Relaxed point defects in Dy5Si2BO13 (P21/m)

Each is one defect in a periodic cell, named by the atoms that it adds and removes. Nearby atoms may have rearranged, and its site needn't be the most stable one. Unless it was free, the lattice is the bulk crystal's, which may come from another functional.

Si in place of one O atom (B6Dy30O77Si13, charge +2), loosely relaxed in r2SCAN:
126
Lattice="-9.1554 -6.7213 -0.0571 4.5052 -6.7213 -7.9761 4.6501 -6.7213 8.0333" pbc="T T T"
Dy 2.28 -8.385 -7.937
O -2.738 -12.984 -6.069
O -2.518 -10.421 -5.951
Dy -0.035 -10.094 -5.585
O 3.781 -9.645 -5.458
O 1.529 -8.32 -5.531
O 3.831 -7.019 -5.186
Dy -0.065 -6.734 -5.216
Si -2.619 -11.749 -5.028
Si 3 -8.37 -4.839
O 1.597 -4.937 -4.757
O 1.467 -11.988 -4.594
O -1.148 -11.877 -4.325
O -0.764 -15.063 -4.042
O -0.789 -8.528 -3.992
O -3.712 -11.705 -3.845
O 5.691 -8.521 -3.806
O -3.485 -8.355 -3.824
O 2.954 -8.497 -3.22
Si -2.043 -15.158 -3.074
Si 1.523 -5.052 -3.143
Si 1.413 -11.806 -2.982
Si -2.068 -8.393 -3.033
O 0.685 -6.416 -2.824
O 0.542 -10.525 -2.547
Dy 4.508 -10.097 -2.469
Dy 4.504 -6.755 -2.514
Dy -4.594 -6.707 -2.463
O 2.989 -5.083 -2.46
O 0.718 -3.818 -2.48
Dy 4.597 -13.473 -2.424
O 2.923 -11.798 -2.412
Dy -4.665 -10.051 -2.448
O 0.58 -13.036 -2.176
O -2.245 -13.849 -2.121
Dy -1.608 -11.719 -2.109
O -2.039 -16.405 -2.02
O -2.231 -9.644 -2.009
O -2.05 -7.103 -2.044
Dy 1.29 -15.283 -1.901
Dy -8.018 -8.406 -1.894
Dy 1.1 -8.458 -1.823
Dy -1.2 -5.011 -1.775
Dy 7.961 -11.782 -1.678
O -3.817 -11.778 -1.204
O -3.69 -5.019 -1.201
O 5.199 -11.722 -1.073
O -4.321 -8.388 -0.968
O 4.806 -8.39 -0.983
O 4.92 -15.184 -0.94
O -6.373 -9.607 -0.784
O -6.358 -7.187 -0.767
O 2.83 -16.355 -0.704
O 2.931 -13.951 -0.739
O 2.799 -9.641 -0.725
O 2.718 -7.227 -0.677
Si 0.196 -12.959 -0.356
B -5.636 -8.403 -0.279
B 3.63 -15.145 -0.212
B 3.512 -8.419 -0.245
O 0.012 -14.669 -0.132
O 0.112 -18.114 -0.031
Dy -2.368 -15.058 -0.013
Dy 2.759 -11.782 0.014
O -0.075 -8.615 -0.018
Dy -2.264 -8.41 0.048
O -0.003 -5.141 0.038
Dy 2.204 -5.043 -0.036
O -0.032 -1.562 -0.017
B -3.661 -11.773 0.238
B -3.552 -5.04 0.244
B 5.721 -11.742 0.302
O 6.714 -12.82 0.468
O -3.009 -13.014 0.747
O -2.858 -10.576 0.704
O 6.354 -10.467 0.732
O -2.831 -6.268 0.727
O -2.814 -3.849 0.777
O -4.873 -5.045 0.93
O -4.95 -11.703 0.959
O 3.769 -15.136 1.232
O 4.55 -11.929 1.213
O 3.715 -8.461 1.204
O -5.508 -8.432 1.176
Dy 1.211 -8.469 1.748
Dy -7.978 -8.42 1.732
Dy -1.061 -18.425 1.777
Dy -1.293 -11.754 1.8
Dy 1.302 -15.067 1.851
Dy -1.161 -5.073 1.865
O 2.071 -10.591 1.957
O 1.99 -3.802 2.027
O 2.074 -6.38 2.07
O 2.325 -13.157 2.314
Dy -4.548 -6.758 2.336
O -2.948 -15.087 2.439
Dy 4.516 -6.732 2.439
O -0.611 -16.339 2.515
O -0.642 -13.767 2.536
Dy -4.607 -10.098 2.492
Dy 4.693 -10.063 2.518
O -2.98 -8.454 2.477
O -0.653 -7.196 2.487
O -0.693 -9.791 2.662
Si 1.972 -5.075 3.049
Si -1.456 -15.069 3.078
Si 2.075 -11.753 3.101
Si -1.476 -8.441 3.097
O -3.018 -11.901 3.202
O 3.4 -5.032 3.835
O 3.498 -11.57 3.888
O 3.97 -8.398 4.031
O 0.685 -5.076 4.025
O 0.842 -11.771 4.12
O 1.245 -8.504 4.171
O -1.504 -15.084 4.706
O -1.47 -8.351 4.724
Si -3.015 -11.794 4.821
Si 2.662 -8.403 4.971
O -3.82 -10.433 5.165
O -3.844 -12.997 5.507
O -1.525 -11.748 5.47
Dy 0.106 -10.103 5.516
O 2.496 -7.069 5.897
O 2.651 -9.634 6.049
Dy -2.248 -11.781 7.909

Si in place of one O atom (B6Dy30O77Si13, charge +4), loosely relaxed in r2SCAN:
126
Lattice="-9.1554 -6.7213 -0.0571 4.5052 -6.7213 -7.9761 4.6501 -6.7213 8.0333" pbc="T T T"
Dy 2.282 -8.335 -7.962
O -2.666 -13.015 -6.04
O -2.518 -10.456 -5.947
O 1.538 -8.311 -5.554
Dy 0.045 -10.134 -5.487
O 3.787 -9.696 -5.305
O 3.861 -7.053 -5.335
Dy -0.057 -6.735 -5.17
Si -2.604 -11.764 -5.003
Si 3.007 -8.341 -4.851
O 1.643 -5.05 -4.773
O 1.471 -11.954 -4.617
O -1.139 -11.858 -4.274
O -0.738 -15.075 -4.006
O -0.72 -8.545 -3.934
O -3.697 -11.727 -3.822
O -3.469 -8.423 -3.817
O 5.691 -8.44 -3.812
O 2.936 -8.362 -3.225
Si 1.541 -5.054 -3.153
Si -2.046 -15.132 -3.07
Si 1.418 -11.868 -2.998
Si -2.051 -8.387 -3.037
O 0.614 -6.35 -2.794
O 0.728 -3.735 -2.693
Dy 4.485 -10.052 -2.578
O 0.588 -10.581 -2.493
Dy -4.664 -10.037 -2.487
Dy 4.528 -6.723 -2.463
O 2.93 -11.911 -2.413
Dy -4.567 -6.705 -2.414
O 2.975 -5.082 -2.42
O 0.552 -13.133 -2.277
O -2.091 -16.433 -2.076
O -2.228 -13.832 -2.093
Dy -1.564 -11.693 -2.066
O -2.076 -7.065 -2.08
Dy 1.157 -15.425 -1.987
O -2.166 -9.623 -1.982
Dy -7.985 -8.403 -1.888
Dy 1.063 -8.433 -1.828
Dy -1.196 -4.973 -1.81
Dy 7.971 -11.783 -1.713
O -3.77 -11.716 -1.206
O -3.694 -4.947 -1.212
O 5.081 -11.695 -1.054
O 4.748 -15.037 -0.951
O -4.308 -8.414 -0.968
O 4.772 -8.41 -0.996
O -6.369 -9.613 -0.788
O 2.736 -9.596 -0.801
O 2.764 -16.291 -0.656
O -6.337 -7.2 -0.725
O 2.719 -7.218 -0.619
Si 0.31 -13.236 -0.484
O -0.211 -14.808 -0.297
B -5.615 -8.43 -0.266
B 3.485 -8.433 -0.252
O 0.133 -18.057 -0.084
B 3.747 -15.467 -0.092
O 1.883 -13.573 -0.146
Dy -2.437 -15.114 -0.01
Dy 2.871 -11.611 -0.025
O -0.084 -8.569 0.025
O 0.024 -5.052 -0.012
Dy 2.247 -5.045 -0.016
O -0.052 -1.59 -0.022
Dy -2.278 -8.393 0.05
B -3.57 -11.747 0.233
B -3.544 -4.991 0.233
B 5.703 -11.733 0.299
O 6.71 -12.793 0.394
O -2.866 -12.983 0.669
O -2.751 -10.57 0.726
O 6.343 -10.481 0.748
O -2.82 -6.231 0.7
O -2.806 -3.799 0.772
O -4.857 -4.998 0.936
O -4.859 -11.71 0.962
O 3.786 -15.194 1.242
O 3.688 -8.597 1.214
O -5.463 -8.462 1.187
O 4.546 -11.92 1.254
Dy -1.045 -18.424 1.731
Dy -7.974 -8.427 1.729
Dy 1.33 -15.12 1.824
Dy -1.175 -11.733 1.842
O 1.679 -10.846 1.79
Dy 1.206 -8.49 1.758
Dy -1.149 -5.05 1.813
O 2.08 -6.383 2.043
O 2.055 -3.792 2.03
Dy -4.568 -6.753 2.324
O -2.899 -15.055 2.411
O -0.545 -13.81 2.413
Dy 4.562 -6.755 2.382
O 2.368 -13.302 2.536
Dy -4.552 -10.114 2.506
O -2.968 -8.401 2.495
O -0.617 -16.379 2.579
Dy 4.834 -10.065 2.641
O -0.619 -7.137 2.631
O -0.729 -9.763 2.85
Si 2.043 -5.078 3.025
Si -1.404 -15.039 3.057
Si 1.995 -11.824 3.071
O -2.905 -12.062 3.203
Si -1.5 -8.377 3.177
O 3.391 -11.403 3.811
O 3.475 -5.1 3.792
O 4.002 -8.344 4.031
O 0.788 -5.028 4.039
O 0.761 -11.807 4.105
O 1.281 -8.507 4.136
O -1.479 -14.975 4.685
Si -2.974 -11.868 4.806
O -1.521 -8.259 4.821
O -3.819 -10.489 4.989
Si 2.692 -8.387 4.953
Dy 0.1 -10.097 5.405
Dy 0.168 -6.704 5.36
O -1.53 -11.716 5.538
O -3.825 -12.997 5.577
O 2.458 -7.047 5.864
O 2.619 -9.591 6.053
Dy -2.244 -11.827 7.938

Si in place of one O atom (B6Dy30O77Si13, charge +6), loosely relaxed in r2SCAN:
126
Lattice="-9.1554 -6.7213 -0.0571 4.5052 -6.7213 -7.9761 4.6501 -6.7213 8.0333" pbc="T T T"
O -1.846 -13.065 -6.211
O -2.438 -10.544 -6.19
O 1.53 -8.499 -5.597
O 3.812 -7.201 -5.633
O 3.862 -9.712 -5.344
Si -2.463 -11.827 -5.207
Dy -0.142 -9.88 -5.141
Si 3.01 -8.405 -4.902
Dy 0.126 -13.499 -4.824
O 1.558 -11.656 -4.806
O 1.481 -5.14 -4.79
O -3.818 -11.99 -4.375
O -1.213 -11.68 -4.179
O -0.733 -15.297 -3.994
O -3.41 -15.089 -3.874
O -0.691 -8.168 -3.86
O -3.35 -8.289 -3.792
O 3.011 -8.301 -3.291
Si 1.559 -11.619 -3.156
Si 1.577 -5.027 -3.178
Si -2.021 -15.167 -3.034
Si -1.992 -8.195 -2.892
O 0.653 -10.339 -2.777
Dy -4.498 -10.151 -2.818
O 3.14 -5.064 -2.762
O 0.712 -12.964 -2.723
O 0.804 -3.677 -2.697
Dy -4.522 -13.456 -2.529
O 2.986 -11.69 -2.443
Dy 4.568 -10.047 -2.441
O 0.814 -6.2 -2.368
Dy 4.57 -13.38 -2.303
O -1.948 -13.842 -2.093
O -2.13 -16.418 -2.019
O -2.078 -9.541 -1.97
Dy 7.88 -11.753 -1.753
Dy 1.212 -8.344 -1.815
O -2.154 -6.942 -1.838
Dy -1.025 -4.898 -1.761
Dy 1.143 -14.997 -1.736
Dy -1.231 -11.693 -1.73
O -3.643 -11.726 -1.348
O 5.465 -11.692 -1.162
O -6.053 -9.933 -0.964
O 4.899 -8.384 -0.979
O 4.871 -15.116 -0.864
O -4.456 -8.123 -0.929
O 2.792 -16.196 -0.756
O 2.852 -9.601 -0.732
O 2.867 -7.202 -0.713
O -6.714 -6.941 -0.675
O 2.834 -13.823 -0.618
O -4.786 -5.338 -0.554
Dy 1.9 -18.135 -0.385
B -5.375 -9.006 -0.34
B 3.564 -15.068 -0.173
B 3.608 -8.409 -0.239
Dy 2.243 -5.203 -0.082
O -0.027 -1.923 -0.11
O -0.111 -18.55 0.027
Dy -2.253 -15.126 0.026
O 0.053 -11.755 -0.011
Dy 2.265 -11.676 0.04
O 0.023 -8.555 -0.011
O -0.002 -15.145 0.09
Dy 6.948 -14.991 0.066
B -3.53 -11.754 0.133
Dy -2.092 -8.457 0.124
O 0.078 -5.106 0.094
B -3.625 -5.328 0.238
B 5.622 -11.692 0.294
Si -5.388 -6.894 0.276
O -2.625 -4.476 0.322
O -2.748 -12.936 0.619
O -2.795 -10.509 0.604
O 6.324 -12.944 0.739
O -4.828 -11.779 0.848
O 6.376 -10.512 0.806
O 4.31 -11.684 0.995
O -5.567 -8.512 0.981
O -3.792 -6.528 0.99
O 3.784 -8.413 1.204
O 3.675 -15.145 1.296
Dy 1.112 -1.766 1.714
Dy 1.263 -15.057 1.84
Dy -1.162 -11.761 1.78
Dy 1.228 -8.423 1.812
Dy -0.929 -5.04 1.939
Dy 7.997 -11.747 1.95
O 2.108 -6.354 2.027
O 2.052 -3.785 1.993
O 2.058 -12.981 2.128
O 2.105 -10.438 2.151
O -0.862 -7.248 2.268
Dy 4.6 -13.373 2.393
Dy -4.599 -10.161 2.395
O -2.915 -15.081 2.482
Dy 4.646 -10.061 2.525
O -3.036 -8.537 2.547
Dy 4.583 -6.728 2.453
O -0.57 -16.393 2.804
O -0.647 -13.725 2.84
O -0.664 -9.792 2.822
Si 2.007 -5.061 3.024
O -3.096 -11.648 3.138
Si -1.524 -8.455 3.139
Si -1.473 -15.093 3.196
Si 2.107 -11.715 3.161
O 3.58 -11.767 3.836
O 3.424 -5.004 3.816
O 3.88 -8.385 4.012
O 0.689 -5.105 3.958
O 1.153 -8.269 4.218
O 0.992 -11.685 4.332
Si -3.051 -11.708 4.748
O -1.514 -8.217 4.746
O -1.494 -15.113 4.833
Si 2.594 -8.385 4.978
Dy -0.05 -13.395 5.239
O -3.847 -13.018 5.248
O -1.517 -11.693 5.279
Dy -0.027 -9.932 5.429
O -3.752 -10.492 5.598
O 2.46 -9.698 5.95
O 2.599 -7.13 6.036
Dy 5.698 -8.316 6.092

Si in place of one O atom (B6Dy30O77Si13, charge -2), loosely relaxed in r2SCAN:
126
Lattice="-9.1554 -6.7213 -0.0571 4.5052 -6.7213 -7.9761 4.6501 -6.7213 8.0333" pbc="T T T"
O -2.601 -13.073 -6.058
O -2.639 -10.5 -6
Dy 0.044 -10.118 -5.48
O 1.554 -8.39 -5.534
O 3.86 -7.168 -5.447
O 3.802 -9.776 -5.235
Si -2.618 -11.806 -5.037
O 1.582 -12.093 -4.795
Si 3.019 -8.409 -4.83
O 1.526 -5.238 -4.774
O -1.151 -11.834 -4.329
O -0.854 -8.339 -4.169
O -0.739 -15.068 -4.049
O -3.781 -11.832 -3.929
O -3.53 -8.252 -3.891
O -3.429 -15.069 -3.837
Si 1.508 -11.749 -3.203
O 0.825 -10.275 -3.224
Si -2.085 -8.349 -3.153
O 3.017 -8.284 -3.217
Si 1.515 -5.074 -3.162
Si -2.002 -15.119 -3.058
O 0.725 -3.677 -2.89
Dy -4.622 -10.064 -2.564
O 0.628 -12.894 -2.463
O 2.969 -11.747 -2.479
Dy 4.575 -10.068 -2.513
O 3.006 -5.037 -2.516
Dy -4.579 -13.442 -2.446
Dy 4.561 -13.443 -2.382
Dy -4.579 -6.716 -2.374
O 0.736 -6.261 -2.396
O -2.235 -9.713 -2.283
O -2.077 -16.447 -2.124
O -2.021 -13.879 -1.997
Dy -1.346 -11.738 -1.992
O -2.111 -7.158 -2.048
Dy 1.092 -15.053 -1.816
Dy -1.197 -5.102 -1.756
Dy 1.128 -1.693 -1.829
Dy 7.934 -11.759 -1.67
Dy 1.197 -8.489 -1.725
O -3.726 -11.724 -1.199
O -3.71 -4.966 -1.229
O 5.376 -11.721 -1.141
O 4.849 -15.182 -0.967
O -4.303 -8.473 -0.978
O 4.981 -8.402 -0.976
O 2.77 -16.35 -0.753
O -6.398 -9.653 -0.809
O 3.019 -9.644 -0.812
O -6.338 -7.218 -0.743
O 2.927 -7.229 -0.703
O 2.813 -13.932 -0.648
B -5.624 -8.473 -0.296
B 3.684 -8.444 -0.251
B 3.55 -15.186 -0.243
Dy 2.467 -11.732 -0.067
Dy 2.163 -5.166 -0.08
O 0.051 -18.456 0.034
O -0.027 -15.21 0.014
Si 0.048 -10.576 -0.012
Dy -2.098 -8.514 -0.024
O 0.019 -7.695 -0.042
O 0.02 -4.728 -0.003
Dy -2.243 -1.709 0.028
O -0.049 -1.651 -0.019
Dy -2.229 -15.092 0.089
B -3.539 -5.016 0.216
B -3.641 -11.747 0.258
B 5.659 -11.722 0.295
O -2.776 -6.254 0.615
O -2.896 -12.975 0.735
O 6.375 -12.98 0.701
O 6.498 -10.571 0.71
O -3.022 -10.54 0.849
O -2.793 -3.838 0.762
O -4.979 -11.811 0.916
O -4.85 -5.038 0.921
O 4.395 -11.678 1.077
O 3.734 -15.211 1.198
O -5.509 -8.489 1.156
O 3.829 -8.488 1.188
Dy 1.24 -15.097 1.773
Dy 1.095 -8.508 1.772
Dy -1.108 -5.158 1.793
Dy 1.183 -1.733 1.768
Dy -1.289 -11.766 1.941
Dy 8.043 -11.792 1.889
O 2.135 -13.001 1.991
O 2.01 -6.375 1.999
O 2.045 -3.798 2.094
Dy -4.547 -6.777 2.303
O -0.708 -13.919 2.408
Dy 4.593 -13.478 2.408
O 2.299 -10.375 2.369
Dy -4.627 -10.132 2.441
Dy 4.541 -6.767 2.417
O -2.977 -15.162 2.505
O -3.011 -8.459 2.474
O -0.695 -7.291 2.533
Dy 4.599 -10.102 2.69
O -0.701 -16.515 2.842
Si 1.986 -5.119 3.045
Si 2.069 -11.802 3.106
Si -1.487 -15.128 3.153
O -0.848 -9.882 3.17
Si -1.583 -8.436 3.235
O -3.116 -11.899 3.275
O 3.405 -5.142 3.834
O 3.496 -11.968 3.897
O 3.882 -8.311 4.013
O 0.716 -5.138 4.031
O 0.796 -11.868 4.083
O 1.173 -8.374 4.25
O -1.51 -14.961 4.765
O -1.604 -8.151 4.828
Si -3.065 -11.779 4.887
Si 2.616 -8.38 4.999
O -3.841 -10.427 5.328
Dy -0.017 -10.086 5.439
O -1.556 -11.79 5.501
O -3.863 -13.014 5.557
O 2.649 -9.687 5.971
O 2.532 -7.112 6.027
Dy -2.274 -11.774 7.915

Si in place of one O atom (B6Dy30O77Si13, charge -4), loosely relaxed in r2SCAN:
126
Lattice="-9.1554 -6.7213 -0.0571 4.5052 -6.7213 -7.9761 4.6501 -6.7213 8.0333" pbc="T T T"
Dy 2.324 -8.418 -7.843
O -2.61 -10.452 -6.068
O -2.647 -13.025 -5.943
O 3.762 -9.549 -5.683
Dy -0.061 -10.046 -5.61
O 1.507 -8.376 -5.479
Si -2.655 -11.697 -5.021
O 3.766 -7.004 -5.048
Si 2.987 -8.417 -4.823
O 1.57 -11.453 -4.749
O -1.214 -11.679 -4.267
O -0.948 -15.197 -4.228
O -3.917 -11.613 -4.023
O -0.802 -8.539 -4.025
O 5.565 -8.649 -3.847
O -3.497 -8.379 -3.795
O -6.308 -8.786 -3.256
Si -2.15 -15.17 -3.179
O 0.806 -13.277 -3.212
Si 1.492 -11.804 -3.16
O 2.971 -8.718 -3.231
Si 1.38 -5.007 -3.212
Si -2.061 -8.444 -3.036
O 0.985 -6.6 -3.022
Dy -4.639 -6.682 -2.585
Dy 4.61 -13.469 -2.483
Dy 4.416 -6.746 -2.541
O 2.936 -5.052 -2.455
O -2.347 -13.758 -2.419
O 2.952 -11.818 -2.433
O 0.596 -10.657 -2.446
Dy -4.661 -10.098 -2.401
Dy 4.568 -10.118 -2.312
O 0.782 -3.948 -2.091
O -2.102 -16.333 -2.046
Dy -1.404 -11.82 -1.952
O -2.185 -9.716 -2.02
O -1.95 -7.195 -2.001
Dy -1.34 -5.017 -1.948
Dy 1.115 -8.504 -1.843
Dy 1.11 -1.683 -1.822
Dy -1.146 -18.385 -1.662
Dy 1.224 -15.047 -1.732
O -3.784 -11.848 -1.246
O 5.418 -11.843 -1.134
O -3.783 -5.106 -1.141
O 5.026 -15.143 -0.951
O -4.313 -8.321 -1.032
O 4.841 -8.358 -0.925
O -6.363 -7.114 -0.853
O 3.064 -13.903 -0.793
O 2.722 -7.23 -0.762
O 2.982 -16.329 -0.71
O 2.832 -9.653 -0.672
O -6.361 -9.529 -0.696
B -5.613 -8.298 -0.311
B 3.72 -15.117 -0.244
B 3.531 -8.377 -0.229
Dy 2.066 -4.988 -0.205
O 0.108 -15.865 -0.065
O 0.124 -18.758 0.034
Dy -2.056 -15.071 0.019
Si 0.051 -13.019 -0.038
Dy 2.523 -11.842 0.018
O -0.045 -8.504 -0.001
Dy -2.26 -8.419 0.043
O -0.111 -5.293 -0.025
O 0 -1.617 0
B -3.694 -11.805 0.206
B 5.761 -11.816 0.307
B -3.601 -5.086 0.284
O 6.607 -10.619 0.569
O -2.961 -10.538 0.644
O -2.848 -3.856 0.695
O -3.063 -13.004 0.79
O 6.522 -12.987 0.787
O -2.862 -6.289 0.813
O -5.035 -11.74 0.855
O -4.9 -5.072 1.003
O 4.502 -11.769 1.087
O -5.448 -8.269 1.129
O 3.815 -15.074 1.195
O 3.634 -8.347 1.222
Dy 1.211 -15.023 1.724
Dy -7.948 -8.374 1.72
Dy -1.008 -18.354 1.848
Dy 1.213 -8.468 1.793
Dy -1.156 -5.028 1.808
Dy -1.316 -11.779 1.904
O 1.933 -3.788 1.929
O 2.013 -6.362 2.1
O 2.26 -10.479 2.157
O 2.395 -13.085 2.34
Dy -4.663 -10.06 2.292
O -0.658 -16.098 2.425
O -3.021 -15.086 2.413
Dy 4.557 -10.073 2.512
O -2.987 -8.456 2.495
Dy -4.51 -6.708 2.536
Dy 4.521 -6.684 2.453
O -0.664 -9.675 2.576
Dy 4.603 -13.393 2.706
O -0.717 -7.085 2.699
Si 1.382 -11.803 2.788
Si 1.941 -5.016 3.014
Si -1.609 -15.07 3.221
O -3.169 -11.58 3.203
Si -1.505 -8.422 3.162
O -1.036 -13.561 3.327
O 6.433 -11.309 3.294
O 3.365 -4.927 3.789
O 0.665 -4.978 4.002
O 4.154 -11.618 4.051
O 3.993 -8.415 4.072
O 1.28 -8.43 4.229
O 1.386 -11.731 4.477
Si -3.038 -11.698 4.811
O -1.441 -8.497 4.778
Si 2.701 -8.356 5.027
O -3.787 -13.049 5.28
O -1.502 -11.661 5.369
O -3.828 -10.467 5.5
Dy 0.151 -10.093 5.573
O 2.62 -7.016 5.938
O 2.692 -9.59 6.092
Dy -2.257 -11.677 7.891

Si in place of one O atom (B6Dy30O77Si13, charge +3, atomic moments summing to 0.6 μB), loosely relaxed in r2SCAN:
126
Lattice="-9.1554 -6.7213 -0.0571 4.5052 -6.7213 -7.9761 4.6501 -6.7213 8.0333" pbc="T T T"
Dy 2.26 -8.37 -7.959
O -2.726 -13.002 -6.059
O -2.518 -10.446 -5.946
Dy -0.03 -10.088 -5.609
O 1.529 -8.305 -5.544
O 3.79 -9.651 -5.407
O 3.843 -7.014 -5.191
Dy -0.095 -6.741 -5.221
Si -2.603 -11.77 -5.022
Si 2.997 -8.355 -4.839
O 1.59 -4.985 -4.771
O 1.459 -11.961 -4.602
O -1.129 -11.879 -4.321
O -0.734 -15.06 -4.015
O -0.799 -8.532 -3.997
O -3.643 -11.714 -3.789
O 5.716 -8.483 -3.784
O -3.483 -8.35 -3.819
O 2.946 -8.468 -3.218
Si 1.521 -5.059 -3.154
Si -2.018 -15.147 -3.049
Si 1.41 -11.789 -2.993
Si -2.068 -8.385 -3.026
O 0.666 -6.408 -2.813
O 0.704 -3.794 -2.567
O 0.522 -10.536 -2.514
Dy 4.503 -10.086 -2.508
Dy 4.509 -6.75 -2.499
O 2.984 -5.08 -2.463
Dy 4.579 -13.459 -2.44
O 2.915 -11.787 -2.422
Dy -4.675 -10.046 -2.439
Dy -4.592 -6.7 -2.445
O 0.596 -13.055 -2.183
O -2.188 -13.847 -2.07
Dy -1.622 -11.695 -2.14
O -2.026 -16.412 -2.011
O -2.229 -9.635 -2.003
O -2.052 -7.093 -2.043
Dy 1.273 -15.339 -1.939
Dy 1.1 -8.449 -1.814
Dy -1.197 -5.001 -1.782
Dy 1.136 -1.693 -1.821
Dy 7.967 -11.795 -1.688
O -3.796 -11.769 -1.2
O -3.68 -5.012 -1.209
O 5.118 -11.701 -1.05
O -4.321 -8.393 -0.959
O 4.811 -8.394 -0.994
O 4.869 -15.145 -0.939
O -6.372 -9.617 -0.778
O -6.359 -7.197 -0.753
O 2.803 -16.35 -0.702
O 2.843 -13.936 -0.718
O 2.8 -9.633 -0.738
O 2.732 -7.226 -0.668
Si 0.218 -12.998 -0.447
B -5.635 -8.411 -0.268
B 3.582 -15.129 -0.207
B 3.52 -8.424 -0.246
O 0.023 -14.629 -0.142
O 0.112 -18.1 -0.037
Dy -2.4 -15.102 -0.004
Dy 2.809 -11.747 0.009
O -0.068 -8.586 -0.01
O 0.019 -5.104 0.024
Dy 2.232 -5.052 -0.013
O -0.048 -1.571 -0.005
Dy -2.257 -8.409 0.053
B -3.604 -11.771 0.239
B -3.545 -5.034 0.236
B 5.704 -11.735 0.304
O 6.707 -12.803 0.429
O -2.902 -13.004 0.715
O -2.794 -10.587 0.705
O 6.339 -10.47 0.743
O -2.821 -6.258 0.722
O -2.813 -3.836 0.768
O -4.868 -5.044 0.921
O -4.89 -11.724 0.969
O 3.735 -15.131 1.237
O 4.544 -11.924 1.232
O 3.741 -8.483 1.199
O -5.505 -8.444 1.186
Dy -1.074 -18.437 1.76
Dy 1.207 -8.459 1.758
Dy -1.154 -5.059 1.85
Dy 1.177 -1.708 1.798
Dy 1.301 -15.118 1.887
Dy -1.27 -11.749 1.877
O 2.023 -10.593 1.927
O 2.024 -3.801 2.046
O 2.085 -6.379 2.061
O 2.251 -13.14 2.222
Dy -4.542 -6.764 2.324
O -2.945 -15.097 2.449
Dy 4.532 -6.75 2.433
O -0.616 -16.369 2.549
O -0.63 -13.796 2.516
Dy -4.6 -10.103 2.503
O -2.978 -8.448 2.468
O -0.656 -7.173 2.505
Dy 4.698 -10.071 2.568
O -0.696 -9.771 2.674
Si -1.452 -15.079 3.086
Si 2.029 -11.761 3.066
Si -1.481 -8.422 3.101
Si 1.991 -5.084 3.056
O -2.995 -11.943 3.212
O 3.424 -5.063 3.83
O 3.446 -11.608 3.867
O 3.941 -8.386 4.014
O 0.712 -5.075 4.04
O 0.784 -11.777 4.075
O 1.223 -8.492 4.173
O -1.5 -15.072 4.714
O -1.486 -8.342 4.73
Si -3.012 -11.825 4.829
Si 2.644 -8.392 4.964
O -3.832 -10.463 5.131
O -3.843 -13.018 5.525
O -1.532 -11.748 5.492
Dy 0.108 -10.1 5.525
O 2.476 -7.064 5.896
O 2.627 -9.628 6.037
Dy -2.251 -11.791 7.915
